Relaxed structures: P21/c Ca3WO6(010) on F-43m ErNiSb(110)

2 cells of Ca3WO6(010) on 3 of ErNiSb(110), with [101] along [1-1-2]; the film is strained by −1.8% and −3.9% in the plane and +2.1% along its normal. The learned potential PET-MAD placed the film on the substrate, for up to three pairs of terminations. DFT then relaxed up to 6 Å on each side of the interface, with the rest of the substrate held and the rest of the film rigid, and the same atoms of each slab alone.

The interface (42 Ca, 30 Er, 30 Ni, 84 O, 30 Sb and 14 W atoms), relaxed in r2SCAN+rVV10:
230
Lattice="4.4206 6.2516 0 -8.8411 6.2516 0 0 0 56" pbc="T T F"
Er -2.213 3.178 7.119
Er 2.207 3.178 7.119
Sb -6.631 6.313 7.063
Sb -2.211 6.313 7.063
Sb 2.21 6.313 7.063
Er -2.213 9.43 7.119
Ni -0.004 1.495 7.315
Ni -4.424 7.746 7.315
Ni -0.004 7.746 7.315
Er 0 0.001 9.389
Sb -4.423 3.139 9.365
Sb -0.002 3.139 9.365
Ni -2.211 4.662 9.384
Ni 2.21 4.663 9.384
Er -4.42 6.253 9.389
Er 0 6.253 9.389
Sb -4.423 9.39 9.365
Ni -2.211 10.914 9.384
Ni 0 1.563 11.629
Er -2.21 3.126 11.629
Er 2.21 3.126 11.629
Sb -6.631 6.252 11.629
Sb -2.21 6.252 11.629
Sb 2.21 6.252 11.629
Ni -4.421 7.814 11.629
Ni 0 7.815 11.629
Er -2.21 9.377 11.629
Er 0 0 13.839
Sb -4.421 3.126 13.839
Sb 0 3.126 13.839
Ni -6.631 4.689 13.839
Ni -2.21 4.689 13.839
Ni 2.21 4.689 13.839
Er -4.421 6.252 13.839
Er 0 6.252 13.839
Sb -4.421 9.377 13.839
Ni 0 1.563 16.049
Er -2.21 3.126 16.049
Er 2.21 3.126 16.049
Sb -6.631 6.252 16.049
Sb -2.21 6.252 16.049
Sb 2.21 6.252 16.049
Ni -4.421 7.814 16.049
Ni 0 7.815 16.049
Er -2.21 9.377 16.049
Er 0 0 18.26
Sb -4.421 3.126 18.26
Sb 0 3.126 18.26
Ni -6.631 4.689 18.26
Ni -2.21 4.689 18.26
Ni 2.21 4.689 18.26
Er -4.421 6.252 18.26
Er 0 6.252 18.26
Sb -4.421 9.377 18.26
Ni 0 1.563 20.47
Er -2.21 3.126 20.47
Er 2.21 3.126 20.47
Sb -6.631 6.252 20.47
Sb -2.21 6.252 20.47
Sb 2.21 6.252 20.47
Ni -4.421 7.814 20.47
Ni 0 7.815 20.47
Er -2.21 9.377 20.47
Sb -4.404 3.123 22.647
Sb 0.01 3.115 22.693
Ni -6.65 4.71 22.654
Ni -2.196 4.693 22.66
Ni 2.214 4.676 22.709
Er -4.442 6.237 22.678
Er 0.026 6.241 22.684
Er 4.41 6.252 22.732
Sb -4.45 9.366 22.673
Sb -2.209 6.3 24.843
Ni -4.426 7.785 24.826
Ni 0.011 7.809 24.81
Er -2.196 9.391 24.807
Er -2.188 3.1 24.86
Ni -0.022 1.495 24.978
Er 2.162 3.124 24.961
Sb 2.23 6.224 25.005
Sb -6.679 6.29 24.994
Ni -2.214 4.705 26.831
Ni -2.199 10.86 26.944
Sb -4.405 3.216 26.954
Sb -4.349 9.334 26.951
Er -4.389 6.254 27.093
Er -0.039 6.414 27.131
Ni 2.21 4.587 27.207
Sb -0.085 3.284 27.308
Er 4.295 6.238 27.511
O 3.36 4.832 28.978
O -0.566 6.873 29.161
O -4.267 6.706 29.322
O -7.99 7.047 29.35
Ca -2.411 8.316 29.384
O 2.566 7.454 29.492
O -3.673 4.296 29.74
Ca -5.946 8.541 29.662
Ca -1.58 5.013 29.847
O -2.027 10.529 29.867
Ca 1.575 5.427 30.042
W -0.359 1.996 30.245
W -5.063 5.293 30.403
Ca 0.716 8.41 30.364
O 1.01 3.269 30.504
Ca -4.019 11.416 30.624
O -1.533 3.204 31.192
O -5.899 6.721 31.27
O -4.526 9.128 31.482
O -0.186 5.726 31.631
O -0.102 1.074 31.843
O -1.649 8.033 31.966
O -4.557 4.72 32.097
O 2.773 4.995 32.107
O 0.952 7.939 32.664
Ca 0.553 3.858 32.772
Ca -3.911 7.091 32.773
O -3.403 11.064 32.825
Ca -2.742 3.741 33.133
W -0.592 6.869 33.079
W -4.983 10.028 33.114
Ca -7.144 6.848 33.175
O -2.153 5.861 33.476
Ca 2.764 6.798 33.545
O -6.491 8.935 33.461
Ca -1.636 9.866 33.544
O 0.498 5.709 34.169
O -3.906 8.823 34.16
O -0.961 3.194 34.458
O -5.359 6.369 34.507
O -0.957 7.869 34.747
O -5.378 10.995 34.747
O 0.495 0.995 35.061
O -3.926 4.121 35.061
Ca -1.602 5.262 35.687
O 2.314 7.415 35.745
Ca -6.023 8.387 35.687
O -2.106 10.541 35.745
W -0.555 2.217 36.085
W -4.976 5.343 36.085
Ca 1.656 5.343 36.086
Ca -2.764 8.468 36.086
O 0.996 3.269 36.422
O -3.425 6.395 36.422
Ca 0.496 8.55 36.482
Ca -3.925 11.676 36.482
O -1.606 3.437 37.109
O -6.027 6.563 37.109
O -0.15 5.938 37.426
O -4.57 9.063 37.426
O -0.151 1.254 37.713
O -4.572 4.38 37.713
O 2.815 4.999 38.027
O -1.605 8.125 38.027
Ca 0.495 3.859 38.655
Ca -3.925 6.985 38.655
O 0.998 7.957 38.712
O -3.423 11.083 38.712
Ca -2.766 3.781 39.051
Ca -7.186 6.907 39.051
W -0.553 6.905 39.052
W -4.974 10.031 39.052
O -2.105 5.853 39.392
Ca 2.819 6.822 39.449
O -6.526 8.979 39.392
Ca -1.602 9.948 39.449
O 0.495 5.684 40.077
O -3.925 8.81 40.077
O -0.96 3.182 40.39
O -5.38 6.308 40.39
O -0.957 7.869 40.681
O -5.378 10.995 40.681
O 0.495 0.995 40.995
O -3.926 4.121 40.995
Ca -1.602 5.262 41.621
Ca -6.023 8.387 41.621
O 2.314 7.415 41.678
O -2.106 10.541 41.678
W -0.555 2.217 42.018
W -4.976 5.343 42.018
Ca 1.656 5.343 42.019
Ca -2.764 8.468 42.019
O 0.996 3.269 42.356
O -3.425 6.395 42.356
Ca 0.496 8.55 42.416
Ca -3.925 11.676 42.416
O -1.606 3.437 43.042
O -6.027 6.563 43.042
O -0.15 5.938 43.36
O -4.57 9.063 43.36
O -0.151 1.254 43.647
O -4.572 4.38 43.647
O 2.843 4.992 43.903
O -1.578 8.117 43.903
Ca 0.517 3.9 44.573
Ca -3.904 7.025 44.573
O 1.012 7.974 44.664
O -3.408 11.1 44.664
Ca -2.785 3.834 44.949
Ca -7.206 6.96 44.949
W -0.54 6.924 45.014
W -4.961 10.05 45.014
Ca 2.818 6.778 45.289
Ca -1.602 9.904 45.289
O -2.089 5.873 45.365
O -6.51 8.999 45.365
O 0.545 5.734 46.061
O -3.876 8.86 46.061
O -1.053 3.048 46.213
O -5.474 6.173 46.213
O 3.385 4.851 46.51
O -1.036 7.977 46.51
O 0.428 1.072 46.828
O -3.993 4.198 46.828
Ca -1.636 5.428 47.664
Ca -6.056 8.554 47.664
W -0.591 2.321 47.867
W -5.011 5.447 47.867
Ca 1.53 5.394 48.279
Ca -2.89 8.52 48.279
Ca 0.397 8.585 48.296
Ca -4.023 11.71 48.296
O 0.839 3.195 48.533
O -3.581 6.321 48.533
O -1.928 3.318 48.643
O -6.348 6.444 48.643
O 3.091 7.038 48.626
O -1.33 10.164 48.626
O -0.172 6.554 48.817
O -4.593 9.68 48.817

The strained slab of P21/c Ca3WO6(010) alone (42 Ca, 84 O and 14 W atoms), relaxed in r2SCAN+rVV10:
140
Lattice="4.4206 6.2516 0 -8.8411 6.2516 0 0 0 33.6" pbc="T T F"
O -0.941 7.218 7.049
O -5.377 10.346 7.046
O 0.224 3.609 7.238
O -3.623 4.182 7.231
O -8.034 7.316 7.241
O -4.173 6.728 7.256
O 2.471 7.455 7.34
O -1.957 10.59 7.34
Ca -1.524 5.195 7.56
Ca 1.771 5.266 7.551
Ca -5.931 8.316 7.561
Ca -2.632 8.391 7.558
W -0.516 2.083 8.004
W -4.936 5.203 8.008
Ca 0.524 8.338 8.203
Ca -3.91 11.462 8.198
O -1.541 3.336 9.033
O -5.947 6.464 9.04
O -0.057 5.802 9.341
O -4.474 8.935 9.338
O -0.037 1.393 9.669
O -4.462 4.497 9.664
O 2.785 4.932 9.792
O -1.635 8.054 9.792
O 0.992 7.909 10.499
O -3.43 11.041 10.497
Ca 0.502 3.872 10.56
Ca -3.918 7.002 10.557
W -0.555 6.853 10.841
W -4.976 9.983 10.84
Ca -2.735 3.697 10.913
Ca -7.154 6.825 10.911
O -2.109 5.806 11.184
O -6.525 8.933 11.183
Ca 2.8 6.751 11.282
Ca -1.625 9.873 11.282
O 0.488 5.662 11.945
O -3.928 8.792 11.941
O -0.947 3.183 12.234
O -5.366 6.309 12.234
O -0.949 7.839 12.498
O -5.37 10.965 12.498
O 0.503 0.965 12.812
O -3.918 4.091 12.812
Ca -1.594 5.232 13.438
Ca -6.014 8.358 13.438
O 2.323 7.385 13.496
O -2.098 10.511 13.496
W -0.547 2.188 13.836
W -4.968 5.313 13.836
Ca 1.664 5.313 13.836
Ca -2.756 8.439 13.836
O 1.004 3.239 14.173
O -3.416 6.365 14.173
Ca 0.504 8.521 14.233
Ca -3.917 11.646 14.233
O -1.598 3.407 14.86
O -6.019 6.533 14.86
O -0.141 5.908 15.177
O -4.562 9.034 15.177
O -0.143 1.224 15.464
O -4.563 4.35 15.464
O 2.824 4.97 15.778
O -1.597 8.095 15.778
Ca 0.503 3.83 16.406
Ca -3.917 6.956 16.406
O 1.006 7.928 16.463
O -3.415 11.053 16.463
Ca -2.757 3.751 16.802
Ca -7.178 6.877 16.802
W -0.545 6.875 16.803
W -4.966 10.001 16.803
O -2.097 5.823 17.143
O -6.518 8.949 17.143
Ca 2.827 6.793 17.2
Ca -1.594 9.919 17.2
O 0.503 5.654 17.828
O -3.917 8.78 17.828
O -0.951 3.152 18.141
O -5.372 6.278 18.141
O -0.949 7.839 18.432
O -5.37 10.965 18.432
O 0.503 0.965 18.746
O -3.918 4.091 18.746
Ca -1.594 5.232 19.372
O 2.323 7.385 19.43
Ca -6.014 8.358 19.372
O -2.098 10.511 19.43
W -0.547 2.188 19.769
W -4.968 5.313 19.769
Ca 1.664 5.313 19.77
Ca -2.756 8.439 19.77
O 1.004 3.239 20.107
O -3.416 6.365 20.107
Ca 0.504 8.521 20.167
Ca -3.917 11.646 20.167
O -1.598 3.407 20.794
O -6.019 6.533 20.794
O -0.141 5.908 21.111
O -4.562 9.034 21.111
O -0.143 1.224 21.398
O -4.563 4.35 21.398
O 2.851 4.962 21.654
O -1.57 8.088 21.654
Ca 0.525 3.87 22.324
Ca -3.895 6.996 22.324
O 1.021 7.945 22.415
O -3.4 11.071 22.415
Ca -2.777 3.804 22.7
Ca -7.198 6.93 22.7
W -0.532 6.895 22.765
W -4.952 10.02 22.765
Ca 2.827 6.749 23.041
Ca -1.594 9.875 23.041
O -2.081 5.844 23.116
O -6.502 8.97 23.116
O 0.553 5.705 23.812
O -3.867 8.831 23.812
O -1.045 3.018 23.964
O -5.466 6.144 23.964
O 3.393 4.822 24.261
O -1.027 7.947 24.261
O 0.436 1.043 24.579
O -3.984 4.168 24.579
Ca -1.627 5.399 25.415
Ca -6.048 8.524 25.415
W -0.583 2.292 25.618
W -5.003 5.418 25.618
Ca 1.538 5.364 26.03
Ca -2.882 8.49 26.03
Ca 0.405 8.555 26.047
Ca -4.015 11.681 26.047
O 0.848 3.165 26.284
O -3.573 6.291 26.284
O -1.92 3.288 26.394
O -6.34 6.414 26.394
O 3.099 7.009 26.377
O -1.322 10.134 26.377
O -0.164 6.525 26.568
O -4.584 9.65 26.568

The interface (42 Ca, 30 Er, 30 Ni, 84 O, 30 Sb and 14 W atoms), relaxed in r2SCAN+rVV10:
230
Lattice="4.4206 6.2516 0 -8.8411 6.2516 0 0 0 56" pbc="T T F"
Er -2.213 3.178 6.829
Er 2.207 3.178 6.829
Sb -6.631 6.313 6.774
Sb -2.211 6.313 6.774
Sb 2.21 6.313 6.774
Er -2.213 9.43 6.829
Ni -0.004 1.495 7.026
Ni -4.424 7.746 7.026
Ni -0.004 7.746 7.026
Er 0 0.001 9.1
Sb -4.423 3.139 9.075
Sb -0.002 3.139 9.075
Ni -2.211 4.662 9.094
Ni 2.21 4.663 9.094
Er -4.42 6.253 9.1
Er 0 6.253 9.1
Sb -4.423 9.39 9.075
Ni -2.211 10.914 9.094
Ni 0 1.563 11.339
Er -2.21 3.126 11.339
Er 2.21 3.126 11.339
Sb -6.631 6.252 11.339
Sb -2.21 6.252 11.339
Sb 2.21 6.252 11.339
Ni -4.421 7.814 11.339
Ni 0 7.815 11.339
Er -2.21 9.377 11.339
Er 0 0 13.549
Sb -4.421 3.126 13.549
Sb 0 3.126 13.549
Ni -6.631 4.689 13.549
Ni -2.21 4.689 13.549
Ni 2.21 4.689 13.549
Er -4.421 6.252 13.549
Er 0 6.252 13.549
Sb -4.421 9.377 13.549
Ni 0 1.563 15.76
Er -2.21 3.126 15.76
Er 2.21 3.126 15.76
Sb -6.631 6.252 15.76
Sb -2.21 6.252 15.76
Sb 2.21 6.252 15.76
Ni -4.421 7.814 15.76
Ni 0 7.815 15.76
Er -2.21 9.377 15.76
Er 0 0 17.97
Sb -4.421 3.126 17.97
Sb 0 3.126 17.97
Ni -6.631 4.689 17.97
Ni -2.21 4.689 17.97
Ni 2.21 4.689 17.97
Er -4.421 6.252 17.97
Er 0 6.252 17.97
Sb -4.421 9.377 17.97
Ni 0 1.563 20.18
Er -2.21 3.126 20.18
Er 2.21 3.126 20.18
Sb -6.631 6.252 20.18
Sb -2.21 6.252 20.18
Sb 2.21 6.252 20.18
Ni -4.421 7.814 20.18
Ni 0 7.815 20.18
Er -2.21 9.377 20.18
Sb -4.406 3.132 22.384
Sb -0.003 3.127 22.372
Ni -2.189 4.7 22.376
Ni 2.2 4.688 22.394
Er -4.43 6.231 22.378
Er 4.391 6.248 22.408
Er 0.027 6.264 22.402
Sb -4.45 9.369 22.367
Ni -2.231 10.952 22.378
Ni -4.463 7.803 24.489
Ni -0.023 1.494 24.586
Er -2.138 3.14 24.6
Er 2.12 3.127 24.608
Sb -6.719 6.251 24.636
Sb -2.162 6.322 24.579
Ni 0.037 7.848 24.579
Er -2.231 9.398 24.567
Sb 2.217 6.249 24.707
Sb -4.395 3.389 26.581
Ni -2.205 4.762 26.611
Er -4.471 6.291 26.638
Sb -4.478 9.283 26.612
Ni 2.251 4.613 26.783
Ni -2.323 10.924 26.901
Er 0.043 6.604 27.015
Er -0.02 0.102 27.13
Sb -0.042 3.376 27.099
O 3.278 5.022 28.471
O -1.206 7.479 28.577
O 1.392 7.171 28.855
O -2.83 10.675 28.905
O -8.381 6.79 29.362
Ca -3.118 8.28 29.435
O -3.726 3.369 29.738
Ca -2.17 5.016 29.698
Ca 1.363 4.953 29.722
Ca -6.609 8.062 29.69
W 0.035 7.9 30.005
W -4.329 11.205 29.961
O -4.897 9.408 30.229
Ca -1.261 1.749 30.317
Ca -5.475 4.777 30.298
O -0.37 6.043 30.497
O -1.471 8.643 30.927
O 3.06 5.566 31.056
O 1.12 3.198 31.2
O -3.333 6.37 31.172
O -3.251 11.128 31.523
O 1.057 7.819 31.628
O -1.471 3.823 31.738
O -5.875 7.04 31.714
Ca -5.629 9.563 32.447
O -0.445 1.482 32.493
O -4.879 4.632 32.504
Ca -1.17 6.425 32.532
W 0.01 3.291 32.821
W -4.397 6.455 32.791
Ca 2.266 6.426 32.939
Ca -2.187 9.577 32.877
Ca -3.199 3.3 33.214
O 0.524 5.075 33.182
Ca -7.57 6.461 33.235
O -3.926 8.254 33.16
O 1.516 2.671 33.837
O -2.913 5.84 33.848
O 3.359 4.886 34.199
O -1.06 8.063 34.19
O -1.034 3.37 34.458
O -5.455 6.496 34.458
O 1.51 7.418 34.772
O -2.911 10.544 34.772
Ca 1.209 4.847 35.398
Ca -3.212 7.973 35.398
O -3.936 3.563 35.455
O -8.357 6.688 35.455
Ca -2.202 4.874 35.796
Ca -6.622 8 35.796
W 0.008 8.001 35.795
W -4.413 11.126 35.795
O -0.467 6.188 36.133
O -4.887 9.313 36.133
Ca -1.192 1.773 36.193
Ca -5.613 4.899 36.193
O 2.928 5.459 36.819
O -1.492 8.585 36.819
O 1.056 3.252 37.137
O -3.365 6.378 37.137
O 1.051 7.941 37.423
O -3.37 11.067 37.423
O -1.492 3.895 37.738
O -5.912 7.021 37.738
O -0.466 1.498 38.423
O -4.886 4.623 38.423
Ca -1.19 6.463 38.365
Ca -5.611 9.589 38.365
W 0.009 3.311 38.763
W -4.411 6.436 38.763
Ca 2.217 6.438 38.761
Ca -2.203 9.563 38.761
O 0.484 5.125 39.103
O -3.936 8.25 39.103
Ca -3.209 3.285 39.159
Ca -7.63 6.41 39.159
O 1.51 2.729 39.788
O -2.911 5.855 39.788
O 3.384 4.935 40.101
O -1.036 8.061 40.101
O -1.034 3.37 40.391
O -5.455 6.496 40.391
O 1.51 7.418 40.705
O -2.911 10.544 40.705
Ca 1.209 4.847 41.331
Ca -3.212 7.973 41.331
O -3.936 3.563 41.389
O -8.357 6.688 41.389
Ca -2.202 4.874 41.73
Ca -6.622 8 41.73
W 0.008 8.001 41.729
W -4.413 11.126 41.729
Ca -1.192 1.773 42.126
Ca -5.613 4.899 42.126
O -0.467 6.188 42.066
O -4.887 9.313 42.066
O 2.928 5.459 42.753
O -1.492 8.585 42.753
O 1.056 3.252 43.071
O -3.365 6.378 43.071
O 1.051 7.941 43.357
O -3.37 11.067 43.357
O -1.53 3.853 43.724
O -5.95 6.979 43.724
Ca -1.171 6.566 44.322
Ca -5.591 9.691 44.322
O -0.431 1.506 44.366
O -4.851 4.631 44.366
Ca 2.225 6.46 44.637
Ca -2.196 9.586 44.637
W 0.003 3.317 44.682
W -4.417 6.443 44.682
O 0.452 5.151 44.955
O -3.969 8.277 44.955
Ca -3.32 3.16 45.169
Ca -7.74 6.285 45.169
O 1.552 2.84 45.756
O -2.869 5.966 45.756
O 3.428 5.071 45.997
O -0.992 8.197 45.997
O -0.945 3.351 46.408
O -5.365 6.477 46.408
O 1.435 7.387 46.545
O -2.985 10.513 46.545
Ca 1.308 5.056 47.067
Ca -3.113 8.182 47.067
O -3.847 3.631 47.363
O -8.268 6.756 47.363
Ca -2.079 4.879 47.504
Ca -6.5 8.005 47.504
W 0.03 7.994 47.845
W -4.391 11.12 47.845
Ca -1.305 1.48 47.901
Ca -5.726 4.606 47.901
O -0.418 6.179 48.072
O -4.839 9.305 48.072
O 2.909 5.52 48.587
O -1.512 8.646 48.587
O 1.267 8.147 49.128
O -3.154 11.273 49.128

The strained slab of P21/c Ca3WO6(010) alone (42 Ca, 84 O and 14 W atoms), relaxed in r2SCAN+rVV10:
140
Lattice="4.4206 6.2516 0 -8.8411 6.2516 0 0 0 34.56" pbc="T T F"
O 3.175 4.762 6.932
O -1.245 7.888 6.932
O 1.523 7.378 7.476
O -2.897 10.504 7.476
O -3.988 3.601 8.006
O -8.409 6.727 8.006
Ca 1.308 5.149 8.136
Ca -3.113 8.275 8.136
W -0.016 8.039 8.222
W -4.436 11.165 8.222
Ca -2.317 4.907 8.516
Ca -6.738 8.032 8.516
O -0.553 6.149 8.706
O -4.974 9.275 8.705
Ca -1.287 1.619 8.97
Ca -5.707 4.745 8.97
O 2.98 5.515 9.508
O -1.44 8.641 9.508
O 0.948 3.286 9.623
O -3.473 6.412 9.623
O 0.998 7.847 10.062
O -3.423 10.973 10.062
O -1.544 3.826 10.284
O -5.965 6.952 10.284
Ca -1.105 6.615 10.879
Ca -5.526 9.741 10.879
O -0.469 1.508 11.095
O -4.89 4.634 11.095
W -0.006 3.335 11.362
Ca 2.191 6.449 11.403
W -4.427 6.46 11.362
Ca -2.23 9.575 11.403
Ca -3.244 3.236 11.715
O 0.437 5.142 11.673
Ca -7.665 6.362 11.715
O -3.983 8.267 11.673
O 1.535 2.783 12.299
O -2.885 5.909 12.298
O 3.339 4.962 12.718
O -1.082 8.088 12.718
O -1.057 3.408 12.972
O -5.477 6.534 12.972
O 1.488 7.456 13.286
O -2.933 10.582 13.286
Ca 1.187 4.885 13.912
Ca -3.234 8.011 13.912
O -3.959 3.601 13.97
O -8.379 6.727 13.97
Ca -2.224 4.912 14.31
Ca -6.645 8.038 14.31
W -0.015 8.039 14.31
W -4.435 11.165 14.31
O -0.489 6.226 14.647
O -4.91 9.352 14.647
Ca -1.215 1.812 14.707
Ca -5.635 4.937 14.707
O 2.906 5.497 15.334
O -1.515 8.623 15.334
O 1.033 3.291 15.651
O -3.387 6.416 15.651
O 1.029 7.979 15.938
O -3.392 11.105 15.938
O -1.514 3.934 16.252
O -5.934 7.059 16.252
O -0.488 1.536 16.937
O -4.909 4.662 16.937
Ca -1.213 6.501 16.88
Ca -5.633 9.627 16.88
W -0.013 3.349 17.277
W -4.434 6.475 17.277
Ca 2.195 6.476 17.276
Ca -2.226 9.602 17.276
O 0.462 5.163 17.617
O -3.959 8.289 17.617
Ca -3.232 3.323 17.674
Ca -7.652 6.449 17.674
O 1.487 2.767 18.302
O -2.933 5.893 18.302
O 3.362 4.973 18.615
O -1.059 8.099 18.615
O -1.057 3.408 18.906
O -5.477 6.534 18.906
O 1.488 7.456 19.22
O -2.933 10.582 19.22
Ca 1.187 4.885 19.846
Ca -3.234 8.011 19.846
O -3.959 3.601 19.903
O -8.379 6.727 19.903
Ca -2.224 4.912 20.244
Ca -6.645 8.038 20.244
W -0.015 8.039 20.243
W -4.435 11.165 20.243
Ca -1.215 1.812 20.64
Ca -5.635 4.937 20.64
O -0.489 6.226 20.581
O -4.91 9.352 20.581
O 2.906 5.497 21.267
O -1.515 8.623 21.267
O 1.033 3.291 21.585
O -3.387 6.416 21.585
O 1.029 7.979 21.871
O -3.392 11.105 21.871
O -1.552 3.892 22.239
O -5.973 7.018 22.239
Ca -1.193 6.604 22.837
Ca -5.614 9.729 22.837
O -0.453 1.544 22.88
O -4.874 4.67 22.88
W -0.019 3.355 23.197
W -4.44 6.481 23.197
Ca 2.202 6.498 23.151
Ca -2.218 9.624 23.151
O 0.429 5.189 23.47
O -3.991 8.315 23.47
Ca -3.342 3.198 23.683
Ca -7.763 6.324 23.683
O 1.53 2.878 24.27
O -2.891 6.004 24.27
O 3.406 5.109 24.511
O -1.014 8.235 24.511
O -0.967 3.389 24.922
O -5.388 6.515 24.922
O 1.413 7.425 25.059
O -3.008 10.551 25.059
Ca 1.285 5.095 25.581
Ca -3.135 8.22 25.581
O -3.87 3.669 25.877
O -8.29 6.795 25.877
Ca -2.102 4.917 26.018
Ca -6.522 8.043 26.018
Ca -1.328 1.518 26.416
Ca -5.748 4.644 26.416
W 0.008 8.032 26.36
W -4.413 11.158 26.36
O -0.441 6.218 26.586
O -4.861 9.344 26.586
O 2.886 5.558 27.101
O -1.534 8.684 27.101
O 1.245 8.185 27.642
O -3.176 11.311 27.642
